Relaxed structures: Mg3Ta6O11

In Mg3Ta6O11, one O atom in 22 (next to 4 Ta) was replaced by P, Se or Br. All runs used one cell of 40 atoms, in which the atoms and the lattice relaxed.

Mg3Ta6O11 (P-3m1), relaxed in r2SCAN:
{"group": "P-3m1", "cell": {"a": 6.043, "c": 7.466}, "sites": [["Mg", "1a", 0, 0, 0], ["Mg", "2d", "1/3", "2/3", 0.0744], ["O", "2d", "1/3", "2/3", 0.8091], ["O", "3f", 0, 0.5, 0.5], ["O", "6i", 0.1563, 0.3127, 0.1725], ["Ta", "6i", 0.1532, 0.3064, 0.6519]]}

Mg3Ta6O11 (P-3m1), relaxed in PBEsol:
{"group": "P-3m1", "cell": {"a": 6.022, "c": 7.472}, "sites": [["Mg", "1a", 0, 0, 0], ["Mg", "2d", "1/3", "2/3", 0.0748], ["O", "2d", "1/3", "2/3", 0.8099], ["O", "3f", 0, 0.5, 0.5], ["O", "6i", 0.1562, 0.3124, 0.1737], ["Ta", "6i", 0.1539, 0.3078, 0.6517]]}

Mg3Ta6O11 (P-3m1), relaxed in r2SCAN+rVV10:
{"group": "P-3m1", "cell": {"a": 6.028, "c": 7.449}, "sites": [["Mg", "1a", 0, 0, 0], ["Mg", "2d", "1/3", "2/3", 0.0743], ["O", "2d", "1/3", "2/3", 0.8094], ["O", "3f", 0, 0.5, 0.5], ["O", "6i", 0.1565, 0.3131, 0.1721], ["Ta", "6i", 0.1533, 0.3067, 0.6521]]}

P substituting for O (next to 4 Ta) in Mg3Ta6O11 (P-3m1), 1 in 22, relaxed in r2SCAN:
{"group": "C2/m", "cell": {"a": 10.433, "b": 6.185, "c": 15.043, "beta": 91.41}, "sites": [["Mg", "4i", 0.0053, 0, 0.2464], ["Mg", "4i", 0.1548, 0.5, 0.7151], ["Mg", "4i", 0.1728, 0.5, 0.2088], ["O", "2b", 0, 0.5, 0], ["O", "4e", 0.25, 0.25, 0], ["O", "4f", 0.25, 0.25, 0.5], ["O", "4i", 0.1517, 0, 0.84], ["O", "4i", 0.1581, 0.5, 0.8479], ["O", "4i", 0.168, 0, 0.329], ["O", "4i", 0.1767, 0.5, 0.3415], ["O", "8j", 0.074, 0.2247, 0.668], ["O", "8j", 0.084, 0.2323, 0.162], ["P", "2d", 0, 0.5, 0.5], ["Ta", "4i", 0.1468, 0, 0.5785], ["Ta", "4i", 0.1564, 0, 0.0753], ["Ta", "8j", 0.0739, 0.2287, 0.9252], ["Ta", "8j", 0.087, 0.2216, 0.418]]}

P substituting for O (next to 4 Ta) in Mg3Ta6O11 (P-3m1), 1 in 22, relaxed in PBEsol:
{"group": "C2/m", "cell": {"a": 10.392, "b": 6.166, "c": 15.047, "beta": 91.27}, "sites": [["Mg", "4i", 0.0042, 0, 0.2465], ["Mg", "4i", 0.1549, 0.5, 0.7148], ["Mg", "4i", 0.172, 0.5, 0.209], ["O", "2b", 0, 0.5, 0], ["O", "4e", 0.25, 0.25, 0], ["O", "4f", 0.25, 0.25, 0.5], ["O", "4i", 0.1523, 0, 0.8406], ["O", "4i", 0.1581, 0.5, 0.8477], ["O", "4i", 0.1671, 0, 0.3286], ["O", "4i", 0.1753, 0.5, 0.3415], ["O", "8j", 0.0754, 0.2246, 0.6672], ["O", "8j", 0.0834, 0.2321, 0.1615], ["P", "2d", 0, 0.5, 0.5], ["Ta", "4i", 0.1488, 0, 0.5782], ["Ta", "4i", 0.1569, 0, 0.0753], ["Ta", "8j", 0.0745, 0.2296, 0.9253], ["Ta", "8j", 0.0868, 0.2214, 0.4179]]}

P substituting for O (next to 4 Ta) in Mg3Ta6O11 (P-3m1), 1 in 22, relaxed in r2SCAN+rVV10:
{"group": "C2/m", "cell": {"a": 10.407, "b": 6.17, "c": 15.007, "beta": 91.38}, "sites": [["Mg", "4i", 0.0049, 0, 0.2463], ["Mg", "4i", 0.1547, 0.5, 0.7152], ["Mg", "4i", 0.1726, 0.5, 0.2089], ["O", "2b", 0, 0.5, 0], ["O", "4e", 0.25, 0.25, 0], ["O", "4f", 0.25, 0.25, 0.5], ["O", "4i", 0.1521, 0, 0.8398], ["O", "4i", 0.1581, 0.5, 0.8478], ["O", "4i", 0.1681, 0, 0.3285], ["O", "4i", 0.1762, 0.5, 0.3414], ["O", "8j", 0.0745, 0.2249, 0.6682], ["O", "8j", 0.084, 0.2327, 0.1623], ["P", "2d", 0, 0.5, 0.5], ["Ta", "4i", 0.1473, 0, 0.5784], ["Ta", "4i", 0.1564, 0, 0.0754], ["Ta", "8j", 0.074, 0.2289, 0.9251], ["Ta", "8j", 0.0869, 0.2216, 0.4178]]}

Se substituting for O (next to 4 Ta) in Mg3Ta6O11 (P-3m1), 1 in 22, relaxed in r2SCAN:
40
Lattice="6.2196 0 0 -3.1098 5.2114 -0.0387 0 -0.1108 15.0079" pbc="T T T"
Mg -0.006 3.543 0.489
O -0.006 1.684 1.196
O -1.685 4.395 1.214
O 1.674 4.395 1.214
O 3.104 1.748 1.352
Ta 1.339 0.821 2.503
Ta 4.869 0.821 2.503
Ta 3.104 3.604 2.552
O -1.406 2.677 3.656
O 1.395 2.677 3.656
Se 3.104 0.601 4.194
Ta -0.006 1.542 4.924
Ta -1.77 4.27 4.908
Ta 1.759 4.27 4.908
O -0.006 3.393 6.086
O 1.346 0.76 6.295
O 4.862 0.76 6.295
O 3.104 3.455 6.254
Mg 3.104 1.564 6.964
Mg 3.104 5.121 7.518
Mg -0.006 3.364 8.079
O -1.676 4.265 8.789
O 1.665 4.265 8.789
O -0.006 1.524 8.855
O 3.104 1.576 8.96
Ta 1.414 0.682 10.125
Ta 4.794 0.682 10.125
Ta 3.104 3.492 10.098
O 1.55 2.498 11.241
O 4.658 2.498 11.241
O -0.006 5.105 11.222
Ta -1.696 4.315 12.346
Ta 1.684 4.315 12.346
Ta -0.006 1.505 12.373
O -0.006 3.422 13.512
O 3.104 3.484 13.64
O 1.431 0.731 13.689
O 4.778 0.731 13.689
Mg 3.104 1.63 14.375
Mg 3.104 5.096 14.912

Se substituting for O (next to 4 Ta) in Mg3Ta6O11 (P-3m1), 1 in 22, relaxed in PBEsol:
40
Lattice="6.1876 0 0 -3.0938 5.1837 -0.0339 0 -0.096 15.0218" pbc="T T T"
Mg -0.006 3.515 0.503
O -0.006 1.661 1.206
O -1.678 4.361 1.222
O 1.667 4.361 1.222
O 3.088 1.716 1.359
Ta 1.345 0.81 2.511
Ta 4.831 0.81 2.511
Ta 3.088 3.57 2.565
O -1.378 2.664 3.648
O 1.367 2.664 3.648
Se 3.088 0.689 4.254
Ta -0.006 1.551 4.921
Ta -1.745 4.248 4.903
Ta 1.734 4.248 4.903
O -0.006 3.396 6.087
O 1.334 0.767 6.295
O 4.842 0.767 6.295
O 3.088 3.466 6.261
Mg 3.088 1.573 6.961
Mg 3.088 5.103 7.526
Mg -0.006 3.36 8.081
O -1.666 4.251 8.812
O 1.655 4.251 8.812
O -0.006 1.529 8.873
O 3.088 1.576 8.963
Ta 1.414 0.692 10.135
Ta 4.762 0.692 10.135
Ta 3.088 3.476 10.112
O -0.006 5.087 11.237
O 1.542 2.493 11.253
O 4.634 2.493 11.253
Ta -0.006 1.512 12.385
Ta -1.68 4.296 12.363
Ta 1.669 4.296 12.363
O -0.006 3.413 13.533
O 3.088 3.47 13.646
O 1.423 0.735 13.692
O 4.753 0.735 13.692
Mg 3.088 1.625 14.397
Mg 3.088 5.075 14.938

Se substituting for O (next to 4 Ta) in Mg3Ta6O11 (P-3m1), 1 in 22, relaxed in r2SCAN+rVV10:
40
Lattice="6.2013 0 0 -3.1007 5.1959 -0.0375 0 -0.1072 14.9735" pbc="T T T"
Mg -0.006 3.531 0.489
O -0.006 1.678 1.192
O -1.679 4.378 1.208
O 1.667 4.378 1.208
O 3.095 1.738 1.349
Ta 1.339 0.817 2.496
Ta 4.851 0.817 2.496
Ta 3.095 3.59 2.548
O -1.392 2.675 3.64
O 1.381 2.675 3.64
Se 3.095 0.626 4.199
Ta -0.006 1.543 4.912
Ta -1.761 4.26 4.897
Ta 1.75 4.26 4.897
O -0.006 3.391 6.072
O 3.095 3.447 6.242
O 1.342 0.762 6.285
O 4.848 0.762 6.285
Mg 3.095 1.561 6.949
Mg 3.095 5.106 7.503
Mg -0.006 3.357 8.059
O -0.006 1.524 8.833
O -1.669 4.251 8.766
O 1.658 4.251 8.766
O 3.095 1.571 8.937
Ta 1.411 0.681 10.101
Ta 4.779 0.681 10.101
Ta 3.095 3.48 10.075
O 1.546 2.491 11.216
O 4.644 2.491 11.216
O -0.006 5.091 11.198
Ta -0.006 1.504 12.347
Ta -1.689 4.303 12.321
Ta 1.678 4.303 12.321
O -0.006 3.414 13.485
O 3.095 3.472 13.613
O 1.428 0.731 13.661
O 4.762 0.731 13.661
Mg 3.095 1.625 14.344
Mg 3.095 5.082 14.88

Br substituting for O (next to 4 Ta) in Mg3Ta6O11 (P-3m1), 1 in 22, relaxed in r2SCAN:
40
Lattice="6.231 0 0 -3.1155 5.2101 -0.027 0 -0.0773 14.9947" pbc="T T T"
Mg -0.002 3.575 0.473
O -0.002 1.706 1.219
O -1.743 4.401 1.193
O 1.738 4.401 1.193
O 3.113 1.747 1.419
Ta 1.325 0.882 2.57
Ta 4.901 0.882 2.57
Ta 3.113 3.621 2.572
Br -0.002 4.5 3.221
O 1.685 2.521 3.799
O 4.541 2.521 3.799
Ta -0.002 1.558 4.925
Ta -1.792 4.348 4.953
Ta 1.788 4.348 4.953
O -0.002 3.441 6.075
O 1.429 0.791 6.261
O 4.798 0.791 6.261
O 3.113 3.527 6.303
Mg 3.113 1.647 6.978
Mg -0.002 -0.015 7.561
Mg -0.002 3.453 8.085
O -0.002 1.6 8.831
O -1.676 4.345 8.792
O 1.671 4.345 8.792
O 3.113 1.656 8.962
Ta 1.42 0.762 10.122
Ta 4.807 0.762 10.122
Ta 3.113 3.571 10.103
O 3.113 -0.028 11.248
O -1.559 2.577 11.234
O 1.555 2.577 11.234
Ta -1.698 4.392 12.35
Ta 1.693 4.392 12.35
Ta -0.002 1.581 12.369
O -0.002 3.496 13.5
O 3.113 3.547 13.628
O 1.438 0.809 13.684
O 4.788 0.809 13.684
Mg 3.113 1.702 14.401
Mg -0.002 -0.049 14.951

Br substituting for O (next to 4 Ta) in Mg3Ta6O11 (P-3m1), 1 in 22, relaxed in PBEsol:
40
Lattice="6.1996 0 0 -3.0998 5.1922 -0.0231 0 -0.0659 14.9998" pbc="T T T"
Mg -0.002 3.555 0.478
O -0.002 1.691 1.232
O -1.734 4.383 1.21
O 1.73 4.383 1.21
O 3.097 1.731 1.422
Ta 1.332 0.88 2.579
Ta 4.863 0.88 2.579
Ta 3.097 3.601 2.58
Br -0.002 4.443 3.199
O 1.681 2.517 3.805
O 4.514 2.517 3.805
Ta -0.002 1.571 4.924
Ta -1.769 4.344 4.954
Ta 1.764 4.344 4.954
O -0.002 3.446 6.079
O 1.417 0.8 6.255
O 4.778 0.8 6.255
O 3.097 3.53 6.296
Mg 3.097 1.652 6.974
Mg -0.002 -0.005 7.563
Mg -0.002 3.452 8.09
O -0.002 1.604 8.843
O -1.668 4.34 8.806
O 1.663 4.34 8.806
O 3.097 1.658 8.96
Ta 1.418 0.773 10.127
Ta 4.777 0.773 10.127
Ta 3.097 3.561 10.11
O -1.552 2.578 11.241
O 1.547 2.578 11.241
O 3.097 -0.019 11.252
Ta -0.002 1.591 12.373
Ta -1.684 4.382 12.357
Ta 1.679 4.382 12.357
O -0.002 3.494 13.512
O 3.097 3.543 13.631
O 1.431 0.814 13.682
O 4.764 0.814 13.682
Mg 3.097 1.702 14.409
Mg -0.002 -0.038 14.957

Br substituting for O (next to 4 Ta) in Mg3Ta6O11 (P-3m1), 1 in 22, relaxed in r2SCAN+rVV10:
40
Lattice="6.2131 0 0 -3.1065 5.1964 -0.026 0 -0.0745 14.9584" pbc="T T T"
Mg -0.002 3.564 0.47
O -0.002 1.702 1.215
O -1.737 4.386 1.187
O 1.732 4.386 1.187
O 3.104 1.737 1.416
Ta 1.325 0.877 2.564
Ta 4.884 0.877 2.564
Ta 3.104 3.609 2.566
Br -0.002 4.472 3.207
O 1.685 2.511 3.795
O 4.523 2.511 3.795
Ta -0.002 1.557 4.912
Ta -1.784 4.339 4.944
Ta 1.779 4.339 4.944
O -0.002 3.437 6.062
O 1.426 0.793 6.249
O 4.782 0.793 6.249
O 3.104 3.519 6.291
Mg 3.104 1.645 6.961
Mg -0.002 -0.011 7.542
Mg -0.002 3.448 8.063
O -0.002 1.602 8.806
O -1.668 4.336 8.767
O 1.664 4.336 8.767
O 3.104 1.654 8.938
Ta 1.417 0.764 10.096
Ta 4.792 0.764 10.096
Ta 3.104 3.564 10.077
O 3.104 -0.025 11.221
O -1.555 2.574 11.207
O 1.55 2.574 11.207
Ta -0.002 1.581 12.34
Ta -1.692 4.383 12.322
Ta 1.687 4.383 12.322
O -0.002 3.49 13.469
O 3.104 3.537 13.599
O 1.436 0.811 13.655
O 4.772 0.811 13.655
Mg 3.104 1.699 14.369
Mg -0.002 -0.046 14.914
